Relaxed structures from a DFT study of the fcc Rh(111) / 4 atomic planes of Mo2N (fcc metal with ordered N in half of its octahedral holes)(001) / fcc Rh(111) junction

They can include metastable forms and reference structures, such as a clean host or a free molecule. Learned potentials proposed many of the starting structures, and made any amorphous part.

The stack (Mo40N20Rh150), relaxed in r2SCAN under constraints:
210
Lattice="9.6313 0 0 0.2485 9.6265 0 0 0 42" pbc="T T F"
Rh 8.121 0.405 6.5
Rh 1.075 1.047 6.5
Rh 3.66 1.689 6.5
Rh 6.245 2.331 6.5
Rh 8.829 2.972 6.5
Rh 1.783 3.614 6.5
Rh 4.368 4.256 6.5
Rh 6.953 4.898 6.5
Rh 9.538 5.54 6.5
Rh 2.491 6.181 6.5
Rh 5.076 6.823 6.5
Rh 7.661 7.465 6.5
Rh 0.615 8.107 6.5
Rh 3.2 8.748 6.5
Rh 5.785 9.39 6.5
Rh 4.054 0.196 8.702
Rh 6.639 0.838 8.702
Rh 9.223 1.48 8.702
Rh 2.177 2.121 8.702
Rh 4.762 2.763 8.702
Rh 7.347 3.405 8.702
Rh 0.301 4.047 8.702
Rh 2.885 4.688 8.702
Rh 5.47 5.33 8.702
Rh 8.055 5.972 8.702
Rh 1.009 6.614 8.702
Rh 3.594 7.255 8.702
Rh 6.179 7.897 8.702
Rh 8.764 8.539 8.702
Rh 1.717 9.181 8.702
Rh 9.151 7.044 10.845
Rh 9.619 0 10.869
Rh 2.58 0.636 10.872
Rh 5.165 1.28 10.889
Rh 7.738 1.917 10.899
Rh 0.695 2.557 10.892
Rh 3.281 3.193 10.908
Rh 5.862 3.835 10.917
Rh 8.446 4.475 10.901
Rh 1.402 5.118 10.877
Rh 3.99 5.755 10.87
Rh 6.57 6.396 10.861
Rh 2.11 7.691 10.859
Rh 4.699 8.334 10.871
Rh 7.284 8.983 10.874
Rh 5.09 6.826 13.04
Rh 7.675 7.466 13.044
Rh 0.61 8.116 13.01
Rh 3.207 8.768 13.048
Rh 8.137 0.426 13.104
Rh 1.095 1.068 13.067
Rh 3.684 1.705 13.117
Rh 6.265 2.336 13.15
Rh 8.843 2.99 13.121
Rh 1.797 3.639 13.097
Rh 4.376 4.278 13.138
Rh 6.959 4.923 13.121
Rh 9.547 5.563 13.063
Rh 2.524 6.187 13.067
Rh 5.795 9.414 13.073
Rh 1.05 6.65 15.21
Rh 3.619 7.281 15.232
Rh 6.205 7.915 15.183
Rh 8.782 8.534 15.228
Rh 1.717 9.18 15.209
Rh 2.166 2.09 15.318
Rh 0.333 4.067 15.308
Rh 4.05 0.198 15.39
Rh 9.246 1.495 15.417
Rh 4.766 2.741 15.373
Rh 7.374 3.422 15.367
Rh 2.876 4.698 15.417
Rh 5.488 5.339 15.435
Rh 8.084 6.011 15.384
Rh 6.65 0.868 15.464
Mo 0.284 5.872 17.442
Mo 2.215 0.298 17.458
Mo 7.916 2.092 17.544
Mo 1.257 3.096 17.548
N 5.173 6.005 17.471
N 6.938 0.166 17.561
Mo 4.212 4.097 17.555
Mo 7.113 4.947 17.644
Mo 6.148 7.867 17.617
Mo 5.025 1.223 17.655
Mo 3.172 6.922 17.682
N 1.366 7.897 17.739
Mo 9.178 8.876 17.666
N 3.153 2.166 17.83
N 8.973 4.013 17.822
Mo 0.207 1.117 19.335
Mo 6.056 3.078 19.439
Mo 2.282 5.049 19.372
Mo 8.091 6.947 19.376
Mo 4.286 8.867 19.398
N 2.125 0.217 19.618
N 0.37 5.978 19.586
Mo 5.2 6.006 19.592
Mo 6.954 0.203 19.663
N 7.984 2.129 19.662
N 4.153 4.052 19.667
N 6.201 7.915 19.747
Mo 3.17 2.124 19.834
Mo 8.956 4.063 19.83
Mo 1.383 7.915 19.778
Mo 7.105 5.016 21.325
Mo 3.261 6.956 21.322
N 0.23 1.164 21.41
Mo 5.048 1.166 21.377
N 2.278 5.028 21.489
N 8.078 6.951 21.494
N 4.307 8.862 21.538
Mo 9.108 8.876 21.491
Mo 1.231 3.073 21.565
N 6.062 3.102 21.569
Mo 0.375 6.001 21.716
Mo 2.147 0.213 21.757
Mo 7.973 2.133 21.781
Mo 4.149 4.031 21.784
Mo 6.223 7.962 21.821
N 7.089 5.067 23.332
N 3.277 6.914 23.327
N 5.066 1.182 23.416
Mo 6.887 0.204 23.488
Mo 0.293 1.214 23.539
Mo 3.262 2.158 23.476
Mo 8.947 4.133 23.511
Mo 1.403 7.856 23.5
Mo 2.216 4.982 23.601
Mo 5.173 5.986 23.607
Mo 8.143 6.986 23.611
N 9.124 8.914 23.593
N 1.258 3.075 23.687
Mo 6.146 3.208 23.713
Mo 4.216 8.782 23.699
Rh 0.931 3.744 25.722
Rh 3.542 4.385 25.744
Rh 6.803 7.587 25.732
Rh 9.4 8.215 25.689
Rh 7.965 3.072 25.773
Rh 6.085 5.016 25.849
Rh 8.676 5.661 25.789
Rh 1.653 6.341 25.782
Rh 4.252 6.993 25.836
Rh 2.368 8.886 25.764
Rh 7.266 0.549 25.925
Rh 2.798 1.801 25.924
Rh 5.366 2.433 25.943
Rh 4.947 9.53 25.949
Rh 0.21 1.168 25.973
Rh 9.09 4.16 28.035
Rh 2.041 4.805 28.018
Rh 7.205 6.094 28.034
Rh 9.784 6.747 28.005
Rh 2.733 7.378 28.037
Rh 7.911 8.656 28.049
Rh 3.21 0.315 28.108
Rh 5.806 0.968 28.145
Rh 8.372 1.617 28.111
Rh 1.326 2.257 28.115
Rh 3.893 2.896 28.089
Rh 6.501 3.52 28.092
Rh 4.621 5.444 28.059
Rh 5.323 8.015 28.088
Rh 0.871 9.295 28.082
Rh 0.555 5.248 30.239
Rh 3.135 5.89 30.248
Rh 8.764 0.1 30.28
Rh 1.717 0.749 30.284
Rh 4.306 1.392 30.296
Rh 6.897 2.039 30.31
Rh 9.478 2.687 30.295
Rh 2.426 3.328 30.285
Rh 5.015 3.965 30.277
Rh 7.602 4.608 30.253
Rh 5.722 6.526 30.263
Rh 8.31 7.166 30.255
Rh 1.252 7.803 30.265
Rh 3.837 8.447 30.283
Rh 6.429 9.083 30.285
Rh 7.284 0.544 32.453
Rh 0.238 1.186 32.453
Rh 2.823 1.828 32.453
Rh 5.408 2.469 32.453
Rh 7.993 3.111 32.453
Rh 0.946 3.753 32.453
Rh 3.531 4.395 32.453
Rh 6.116 5.036 32.453
Rh 8.701 5.678 32.453
Rh 1.655 6.32 32.453
Rh 4.24 6.962 32.453
Rh 6.825 7.603 32.453
Rh 9.409 8.245 32.453
Rh 2.363 8.887 32.453
Rh 4.948 9.529 32.453
Rh 3.217 0.335 34.655
Rh 5.802 0.976 34.655
Rh 8.387 1.618 34.655
Rh 1.34 2.26 34.655
Rh 3.925 2.902 34.655
Rh 6.51 3.543 34.655
Rh 9.095 4.185 34.655
Rh 2.049 4.827 34.655
Rh 4.634 5.469 34.655
Rh 7.219 6.11 34.655
Rh 9.804 6.752 34.655
Rh 2.757 7.394 34.655
Rh 5.342 8.036 34.655
Rh 7.927 8.678 34.655
Rh 0.881 9.319 34.655

The stack (Mo40N20Rh150), relaxed in r2SCAN under constraints:
210
Lattice="9.6313 0 0 0.2485 9.6265 0 0 0 42" pbc="T T F"
Rh 8.121 0.405 6.5
Rh 1.075 1.047 6.5
Rh 3.66 1.689 6.5
Rh 6.245 2.331 6.5
Rh 8.829 2.972 6.5
Rh 1.783 3.614 6.5
Rh 4.368 4.256 6.5
Rh 6.953 4.898 6.5
Rh 9.538 5.54 6.5
Rh 2.491 6.181 6.5
Rh 5.076 6.823 6.5
Rh 7.661 7.465 6.5
Rh 0.615 8.107 6.5
Rh 3.2 8.748 6.5
Rh 5.785 9.39 6.5
Rh 4.054 0.196 8.702
Rh 6.639 0.838 8.702
Rh 9.223 1.48 8.702
Rh 2.177 2.121 8.702
Rh 4.762 2.763 8.702
Rh 7.347 3.405 8.702
Rh 0.301 4.047 8.702
Rh 2.885 4.688 8.702
Rh 5.47 5.33 8.702
Rh 8.055 5.972 8.702
Rh 1.009 6.614 8.702
Rh 3.594 7.255 8.702
Rh 6.179 7.897 8.702
Rh 8.764 8.539 8.702
Rh 1.717 9.181 8.702
Rh 7.274 8.969 10.846
Rh 2.574 0.632 10.871
Rh 5.159 1.281 10.874
Rh 7.743 1.925 10.868
Rh 0.703 2.562 10.871
Rh 3.289 3.205 10.89
Rh 5.862 3.843 10.899
Rh 8.449 4.482 10.892
Rh 1.405 5.119 10.908
Rh 3.985 5.762 10.913
Rh 6.569 6.399 10.903
Rh 9.155 7.043 10.877
Rh 2.113 7.68 10.868
Rh 4.694 8.321 10.861
Rh 9.864 9.617 10.86
Rh 8.116 0.413 13.012
Rh 1.083 1.066 13.048
Rh 3.213 8.75 13.036
Rh 5.797 9.39 13.046
Rh 3.672 1.713 13.073
Rh 6.262 2.35 13.104
Rh 8.85 2.992 13.066
Rh 1.808 3.63 13.115
Rh 4.391 4.265 13.146
Rh 6.967 4.915 13.125
Rh 9.551 5.565 13.098
Rh 2.502 6.204 13.138
Rh 5.081 6.847 13.125
Rh 7.67 7.487 13.065
Rh 0.648 8.111 13.064
Rh 4.074 0.21 15.181
Rh 6.662 0.829 15.229
Rh 9.224 1.478 15.21
Rh 8.806 8.574 15.211
Rh 1.745 9.202 15.228
Rh 0.291 4.013 15.315
Rh 8.088 5.99 15.311
Rh 2.172 2.124 15.391
Rh 4.776 2.791 15.443
Rh 7.373 3.419 15.417
Rh 2.892 4.666 15.365
Rh 5.499 5.349 15.372
Rh 1.001 6.621 15.416
Rh 6.208 7.937 15.387
Rh 3.615 7.266 15.456
Mo 8.049 7.801 17.447
N 5.089 2.092 17.482
Mo 0.349 2.228 17.454
Mo 9.016 5.021 17.548
Mo 2.345 6.013 17.532
N 3.324 7.934 17.543
Mo 4.094 0.233 17.616
Mo 6.05 4.008 17.566
Mo 5.24 6.881 17.644
N 8.892 0.21 17.739
Mo 7.086 1.184 17.688
Mo 3.152 3.158 17.657
Mo 1.327 8.858 17.656
N 1.292 4.094 17.831
N 7.111 5.941 17.821
Mo 0.426 6.991 19.331
Mo 2.171 1.161 19.377
Mo 7.982 3.059 19.374
Mo 4.206 5.03 19.438
Mo 6.223 8.867 19.395
N 0.261 2.129 19.597
Mo 5.063 2.101 19.594
N 8.138 7.89 19.606
N 4.063 0.191 19.747
N 6.112 4.057 19.676
N 2.28 5.98 19.652
Mo 3.311 7.903 19.656
Mo 8.876 0.196 19.778
Mo 1.305 4.043 19.835
Mo 7.092 5.983 19.828
Mo 7.002 1.149 21.321
Mo 3.158 3.094 21.325
N 0.401 6.945 21.406
Mo 5.214 6.943 21.373
N 2.184 1.157 21.495
N 7.983 3.08 21.492
Mo 1.403 8.856 21.493
N 6.204 8.872 21.535
N 4.201 5.008 21.568
Mo 9.033 5.036 21.566
Mo 0.256 2.105 21.722
Mo 4.037 0.144 21.82
Mo 6.114 4.078 21.788
Mo 2.289 5.976 21.777
Mo 8.114 7.893 21.75
N 6.985 1.191 23.327
N 3.175 3.041 23.332
N 5.196 6.927 23.413
Mo 8.86 0.25 23.498
Mo 1.318 3.976 23.511
Mo 7 5.952 23.476
Mo 0.331 6.896 23.535
Mo 3.376 7.903 23.485
Mo 2.12 1.121 23.611
Mo 5.091 2.121 23.606
Mo 8.048 3.124 23.604
N 1.386 8.817 23.595
Mo 4.115 4.9 23.711
N 9.005 5.031 23.687
Mo 6.293 8.951 23.697
Rh 3.469 0.513 25.727
Rh 6.729 3.716 25.749
Rh 9.34 4.358 25.721
Rh 1.12 9.512 25.687
Rh 6.02 1.108 25.834
Rh 8.618 1.76 25.782
Rh 1.595 2.44 25.79
Rh 4.186 3.085 25.849
Rh 2.306 5.028 25.775
Rh 8.152 8.84 25.76
Rh 4.906 5.667 25.94
Rh 7.475 6.299 25.924
Rh 3.007 7.551 25.923
Rh 5.575 8.196 25.95
Rh 0.431 6.932 25.972
Rh 7.538 0.723 28.036
Rh 0.488 1.354 28.005
Rh 3.067 2.006 28.033
Rh 8.231 3.295 28.019
Rh 1.182 3.94 28.035
Rh 2.609 9.071 28.047
Rh 4.949 0.085 28.086
Rh 5.651 2.656 28.06
Rh 3.771 4.58 28.092
Rh 6.379 5.205 28.089
Rh 8.946 5.844 28.114
Rh 1.901 6.483 28.111
Rh 4.466 7.132 28.143
Rh 7.062 7.785 28.107
Rh 9.65 8.431 28.079
Rh 7.137 2.21 30.247
Rh 0.086 2.853 30.239
Rh 9.02 0.297 30.264
Rh 1.962 0.935 30.254
Rh 4.55 1.574 30.262
Rh 2.67 3.492 30.253
Rh 5.257 4.136 30.277
Rh 7.846 4.773 30.284
Rh 0.795 5.414 30.294
Rh 3.376 6.061 30.31
Rh 5.966 6.709 30.295
Rh 8.555 7.352 30.283
Rh 1.508 8.001 30.279
Rh 4.092 8.644 30.284
Rh 6.684 9.28 30.282
Rh 3.447 0.497 32.452
Rh 6.032 1.139 32.452
Rh 8.617 1.781 32.452
Rh 1.571 2.423 32.452
Rh 4.156 3.064 32.452
Rh 6.741 3.706 32.452
Rh 9.326 4.348 32.452
Rh 2.279 4.99 32.452
Rh 4.864 5.631 32.452
Rh 7.449 6.273 32.452
Rh 0.403 6.915 32.452
Rh 2.988 7.557 32.452
Rh 5.572 8.198 32.452
Rh 8.157 8.84 32.452
Rh 1.111 9.482 32.452
Rh 4.93 0.065 34.654
Rh 7.515 0.707 34.654
Rh 0.469 1.348 34.654
Rh 3.053 1.99 34.654
Rh 5.638 2.632 34.654
Rh 8.223 3.274 34.654
Rh 1.177 3.915 34.654
Rh 3.762 4.557 34.654
Rh 6.347 5.199 34.654
Rh 8.932 5.841 34.654
Rh 1.885 6.483 34.654
Rh 4.47 7.124 34.654
Rh 7.055 7.766 34.654
Rh 9.64 8.408 34.654
Rh 2.594 9.05 34.654

The stack (Mo40N20Rh150), relaxed in r2SCAN under constraints:
210
Lattice="9.6313 0 0 0.2485 9.6265 0 0 0 42" pbc="T T F"
Rh 8.121 0.405 6.5
Rh 1.075 1.047 6.5
Rh 3.66 1.689 6.5
Rh 6.245 2.331 6.5
Rh 8.829 2.972 6.5
Rh 1.783 3.614 6.5
Rh 4.368 4.256 6.5
Rh 6.953 4.898 6.5
Rh 9.538 5.54 6.5
Rh 2.491 6.181 6.5
Rh 5.076 6.823 6.5
Rh 7.661 7.465 6.5
Rh 0.615 8.107 6.5
Rh 3.2 8.748 6.5
Rh 5.785 9.39 6.5
Rh 4.054 0.196 8.702
Rh 6.639 0.838 8.702
Rh 9.223 1.48 8.702
Rh 2.177 2.121 8.702
Rh 4.762 2.763 8.702
Rh 7.347 3.405 8.702
Rh 0.301 4.047 8.702
Rh 2.885 4.688 8.702
Rh 5.47 5.33 8.702
Rh 8.055 5.972 8.702
Rh 1.009 6.614 8.702
Rh 3.594 7.255 8.702
Rh 6.179 7.897 8.702
Rh 8.764 8.539 8.702
Rh 1.717 9.181 8.702
Rh 1.399 5.119 10.844
Rh 2.571 0.63 10.892
Rh 5.157 1.268 10.907
Rh 7.738 1.91 10.913
Rh 0.691 2.549 10.898
Rh 3.278 3.192 10.873
Rh 5.868 3.831 10.866
Rh 8.448 4.472 10.857
Rh 3.987 5.767 10.858
Rh 6.577 6.41 10.871
Rh 9.162 7.059 10.875
Rh 2.114 7.701 10.87
Rh 4.705 8.338 10.872
Rh 7.29 8.981 10.891
Rh 9.863 9.618 10.901
Rh 6.968 4.902 13.035
Rh 9.554 5.542 13.038
Rh 2.487 6.191 13.013
Rh 5.084 6.845 13.047
Rh 8.141 0.413 13.147
Rh 1.089 1.064 13.12
Rh 3.67 1.715 13.094
Rh 6.253 2.354 13.13
Rh 8.834 2.999 13.113
Rh 1.793 3.636 13.058
Rh 4.402 4.262 13.059
Rh 7.673 7.49 13.075
Rh 0.632 8.126 13.112
Rh 3.22 8.769 13.069
Rh 5.807 9.408 13.118
Rh 2.929 4.725 15.204
Rh 5.497 5.356 15.222
Rh 8.085 5.99 15.175
Rh 1.029 6.603 15.243
Rh 3.598 7.257 15.208
Rh 4.04 0.166 15.327
Rh 2.208 2.142 15.305
Rh 6.64 0.822 15.364
Rh 9.25 1.503 15.361
Rh 4.75 2.771 15.4
Rh 7.365 3.418 15.433
Rh 0.332 4.086 15.362
Rh 6.172 7.899 15.402
Rh 1.738 9.19 15.419
Rh 8.772 8.574 15.467
Mo 2.153 4.002 17.442
Mo 0.156 0.207 17.54
Mo 6.075 2.208 17.537
N 7.045 4.114 17.472
Mo 4.325 8.041 17.463
Mo 3.149 1.232 17.57
Mo 8.99 3.07 17.634
Mo 7.991 5.988 17.605
N 9.068 7.909 17.558
Mo 7.155 8.981 17.63
Mo 5.045 5.062 17.653
N 3.239 6.034 17.741
Mo 1.435 7.028 17.676
N 5.031 0.282 17.827
N 1.222 2.137 17.799
Mo 7.926 1.2 19.415
Mo 4.149 3.162 19.376
Mo 0.325 5.077 19.37
Mo 6.15 6.976 19.368
Mo 2.341 8.894 19.388
N 0.212 0.252 19.647
N 6.036 2.183 19.64
N 2.244 4.114 19.595
Mo 7.074 4.132 19.595
N 4.264 7.968 19.621
N 8.058 6.042 19.739
Mo 9.064 7.943 19.658
Mo 5.029 0.257 19.836
Mo 1.231 2.188 19.803
Mo 3.258 6.043 19.779
Mo 8.977 3.15 21.292
Mo 1.328 6.982 21.344
Mo 5.141 5.097 21.425
Mo 3.126 1.227 21.474
N 7.939 1.232 21.517
N 4.147 3.162 21.486
N 0.318 5.079 21.505
N 6.178 6.994 21.464
N 2.346 8.913 21.509
Mo 7.145 8.915 21.483
Mo 0.223 0.262 21.75
Mo 6.049 2.179 21.745
Mo 2.25 4.114 21.741
Mo 8.076 6.086 21.821
Mo 4.248 7.969 21.752
N 8.958 3.146 23.294
N 1.331 6.994 23.37
Mo 5.075 0.325 23.508
Mo 1.167 2.175 23.482
N 5.155 5.092 23.474
Mo 3.143 6.004 23.504
Mo 9.137 7.972 23.456
Mo 7.982 1.232 23.619
N 3.119 1.251 23.552
Mo 4.273 3.212 23.602
Mo 7.112 4.079 23.555
Mo 6.017 6.989 23.597
N 7.185 8.928 23.59
Mo 0.315 5.011 23.66
Mo 2.429 8.961 23.658
Rh 9.536 0.6 25.653
Rh 2.477 1.24 25.682
Rh 7.168 9.576 25.691
Rh 5.058 1.883 25.78
Rh 7.638 2.562 25.793
Rh 0.62 3.216 25.8
Rh 3.184 3.84 25.808
Rh 5.776 4.416 25.802
Rh 8.363 5.085 25.772
Rh 4.583 8.896 25.773
Rh 1.346 5.735 25.857
Rh 3.912 6.399 25.893
Rh 6.512 7.007 25.948
Rh 9.07 7.64 25.888
Rh 1.989 8.264 25.957
Rh 5.469 0.373 28.01
Rh 8.056 1.01 27.992
Rh 1.013 1.654 27.98
Rh 3.584 2.305 28.014
Rh 6.166 2.949 28.023
Rh 8.756 3.589 28.029
Rh 1.698 4.233 28.068
Rh 4.286 4.881 28.058
Rh 6.88 5.503 28.083
Rh 9.475 6.156 28.083
Rh 2.44 6.803 28.117
Rh 5.027 7.452 28.091
Rh 7.603 8.1 28.101
Rh 0.528 8.743 28.066
Rh 3.136 9.372 28.055
Rh 1.402 0.184 30.248
Rh 3.985 0.824 30.235
Rh 6.572 1.461 30.217
Rh 9.155 2.1 30.221
Rh 2.105 2.739 30.23
Rh 4.688 3.378 30.243
Rh 7.271 4.015 30.254
Rh 0.223 4.66 30.266
Rh 2.809 5.3 30.274
Rh 5.394 5.945 30.267
Rh 7.983 6.59 30.264
Rh 0.942 7.235 30.267
Rh 3.528 7.885 30.274
Rh 6.114 8.529 30.273
Rh 8.698 9.171 30.269
Rh 9.547 0.61 32.431
Rh 2.501 1.251 32.431
Rh 5.086 1.893 32.431
Rh 7.671 2.535 32.431
Rh 0.625 3.177 32.431
Rh 3.209 3.818 32.431
Rh 5.794 4.46 32.431
Rh 8.379 5.102 32.431
Rh 1.333 5.744 32.431
Rh 3.918 6.385 32.431
Rh 6.503 7.027 32.431
Rh 9.088 7.669 32.431
Rh 2.041 8.311 32.431
Rh 4.626 8.953 32.431
Rh 7.211 9.594 32.431
Rh 5.48 0.4 34.633
Rh 8.065 1.042 34.633
Rh 1.019 1.684 34.633
Rh 3.603 2.325 34.633
Rh 6.188 2.967 34.633
Rh 8.773 3.609 34.633
Rh 1.727 4.251 34.633
Rh 4.312 4.893 34.633
Rh 6.897 5.534 34.633
Rh 9.482 6.176 34.633
Rh 2.435 6.818 34.633
Rh 5.02 7.46 34.633
Rh 7.605 8.101 34.633
Rh 0.559 8.743 34.633
Rh 3.144 9.385 34.633

The stack (Mo40N20Rh150), relaxed in r2SCAN under constraints:
210
Lattice="9.6313 0 0 0.2485 9.6265 0 0 0 42" pbc="T T F"
Rh 8.121 0.405 6.5
Rh 1.075 1.047 6.5
Rh 3.66 1.689 6.5
Rh 6.245 2.331 6.5
Rh 8.829 2.972 6.5
Rh 1.783 3.614 6.5
Rh 4.368 4.256 6.5
Rh 6.953 4.898 6.5
Rh 9.538 5.54 6.5
Rh 2.491 6.181 6.5
Rh 5.076 6.823 6.5
Rh 7.661 7.465 6.5
Rh 0.615 8.107 6.5
Rh 3.2 8.748 6.5
Rh 5.785 9.39 6.5
Rh 4.054 0.196 8.702
Rh 6.639 0.838 8.702
Rh 9.223 1.48 8.702
Rh 2.177 2.121 8.702
Rh 4.762 2.763 8.702
Rh 7.347 3.405 8.702
Rh 0.301 4.047 8.702
Rh 2.885 4.688 8.702
Rh 5.47 5.33 8.702
Rh 8.055 5.972 8.702
Rh 1.009 6.614 8.702
Rh 3.594 7.255 8.702
Rh 6.179 7.897 8.702
Rh 8.764 8.539 8.702
Rh 1.717 9.181 8.702
Rh 5.859 3.833 10.847
Rh 2.568 0.627 10.914
Rh 5.153 1.264 10.901
Rh 7.739 1.908 10.876
Rh 0.697 2.547 10.867
Rh 3.277 3.186 10.86
Rh 8.448 4.482 10.86
Rh 1.406 5.125 10.872
Rh 3.992 5.774 10.875
Rh 6.575 6.417 10.867
Rh 9.166 7.054 10.871
Rh 2.12 7.698 10.89
Rh 4.695 8.335 10.899
Rh 7.281 8.974 10.893
Rh 9.866 9.612 10.909
Rh 1.796 3.617 13.04
Rh 4.379 4.258 13.043
Rh 6.948 4.907 13.013
Rh 9.544 5.559 13.047
Rh 8.132 0.431 13.103
Rh 1.084 1.071 13.134
Rh 3.665 1.714 13.12
Rh 6.254 2.351 13.063
Rh 8.864 2.976 13.064
Rh 2.504 6.208 13.073
Rh 5.095 6.841 13.103
Rh 7.683 7.484 13.068
Rh 0.637 8.124 13.116
Rh 3.223 8.758 13.144
Rh 5.8 9.407 13.124
Rh 7.393 3.44 15.199
Rh 0.327 4.074 15.236
Rh 2.911 4.707 15.186
Rh 5.491 5.318 15.235
Rh 8.056 5.973 15.217
Rh 6.676 0.853 15.326
Rh 8.752 8.506 15.327
Rh 4.084 0.217 15.365
Rh 9.218 1.484 15.413
Rh 2.202 2.137 15.442
Rh 4.797 2.804 15.372
Rh 1.005 6.617 15.382
Rh 3.609 7.286 15.45
Rh 6.201 7.905 15.403
Rh 1.727 9.16 15.362
Mo 6.649 2.697 17.438
Mo 0.95 0.891 17.526
N 1.924 2.808 17.505
N 3.943 6.594 17.531
Mo 8.837 6.736 17.46
Mo 3.846 1.761 17.641
Mo 2.936 4.699 17.62
Mo 2.026 7.671 17.607
Mo 4.909 8.519 17.562
Mo 7.913 9.538 17.594
Mo 9.574 3.75 17.676
N 7.747 4.713 17.726
Mo 5.934 5.705 17.677
N 5.723 0.819 17.776
N 9.793 8.589 17.843
Mo 1.017 5.635 19.341
Mo 8.652 1.837 19.375
Mo 4.828 3.77 19.398
Mo 6.865 7.59 19.392
Mo 3.066 9.534 19.399
N 0.923 0.853 19.624
Mo 1.957 2.822 19.628
N 6.746 2.802 19.577
Mo 3.962 6.648 19.639
N 8.788 6.654 19.619
N 4.962 8.554 19.684
Mo 5.714 0.873 19.785
N 2.926 4.742 19.776
Mo 7.772 4.733 19.761
Mo 9.798 8.556 19.856
Mo 3.849 1.828 21.326
Mo 5.867 5.681 21.322
Mo 9.613 3.764 21.351
N 0.992 5.612 21.426
Mo 7.885 9.537 21.356
N 8.646 1.819 21.483
N 4.82 3.785 21.535
N 6.863 7.593 21.531
N 3.072 9.509 21.517
Mo 0.924 0.879 21.731
Mo 6.755 2.816 21.715
Mo 2.099 7.659 21.728
Mo 2.979 4.832 21.841
Mo 8.804 6.656 21.764
Mo 5.019 8.603 21.816
N 2.621 6.323 23.152
N 3.848 1.839 23.314
N 7.665 0.001 23.369
N 9.685 3.748 23.419
N 5.96 5.641 23.358
Mo 7.656 4.626 23.458
Mo 2.845 0.026 23.631
Mo 5.732 0.896 23.553
Mo 8.704 1.902 23.624
Mo 1.928 2.758 23.565
Mo 9.8 8.765 23.557
Mo 4.814 3.67 23.698
Mo 0.851 5.628 23.656
Mo 7.121 7.764 23.68
Mo 4.398 6.767 23.77
Rh 1.768 8.437 25.635
Rh 7.409 2.658 25.736
Rh 0.386 3.238 25.724
Rh 4.38 9.04 25.744
Rh 9.283 0.699 25.81
Rh 2.248 1.376 25.816
Rh 4.858 2.025 25.838
Rh 2.976 3.918 25.773
Rh 8.127 5.238 25.85
Rh 8.812 7.752 25.808
Rh 6.691 0.064 25.871
Rh 5.533 4.568 25.93
Rh 6.211 7.112 25.923
Rh 1.085 5.887 25.97
Rh 3.608 6.498 26.03
Rh 0.754 1.797 28.038
Rh 8.51 3.719 28.036
Rh 2.893 9.483 28.048
Rh 5.229 0.486 28.068
Rh 7.805 1.152 28.051
Rh 3.342 2.425 28.055
Rh 5.927 3.069 28.088
Rh 1.472 4.356 28.08
Rh 4.063 4.987 28.123
Rh 6.661 5.652 28.12
Rh 9.227 6.295 28.112
Rh 4.748 7.576 28.125
Rh 7.357 8.208 28.111
Rh 0.306 8.846 28.075
Rh 2.164 6.96 28.151
Rh 1.162 0.309 30.257
Rh 3.745 0.946 30.262
Rh 6.33 1.586 30.277
Rh 8.913 2.227 30.264
Rh 1.861 2.858 30.282
Rh 4.445 3.501 30.297
Rh 7.034 4.142 30.287
Rh 9.616 4.782 30.284
Rh 2.568 5.425 30.297
Rh 5.16 6.07 30.306
Rh 7.745 6.719 30.315
Rh 0.694 7.366 30.316
Rh 3.283 8.01 30.315
Rh 5.87 8.648 30.297
Rh 8.455 9.293 30.282
Rh 6.721 0.09 32.466
Rh 9.306 0.732 32.466
Rh 2.259 1.373 32.466
Rh 4.844 2.015 32.466
Rh 7.429 2.657 32.466
Rh 0.383 3.299 32.466
Rh 2.968 3.94 32.466
Rh 5.552 4.582 32.466
Rh 8.137 5.224 32.466
Rh 1.091 5.866 32.466
Rh 3.676 6.508 32.466
Rh 6.261 7.149 32.466
Rh 8.846 7.791 32.466
Rh 1.799 8.433 32.466
Rh 4.384 9.075 32.466
Rh 5.238 0.522 34.668
Rh 7.823 1.164 34.668
Rh 0.777 1.806 34.668
Rh 3.362 2.447 34.668
Rh 5.946 3.089 34.668
Rh 8.531 3.731 34.668
Rh 1.485 4.373 34.668
Rh 4.07 5.015 34.668
Rh 6.655 5.656 34.668
Rh 9.24 6.298 34.668
Rh 2.193 6.94 34.668
Rh 4.778 7.582 34.668
Rh 7.363 8.223 34.668
Rh 0.317 8.865 34.668
Rh 2.902 9.507 34.668
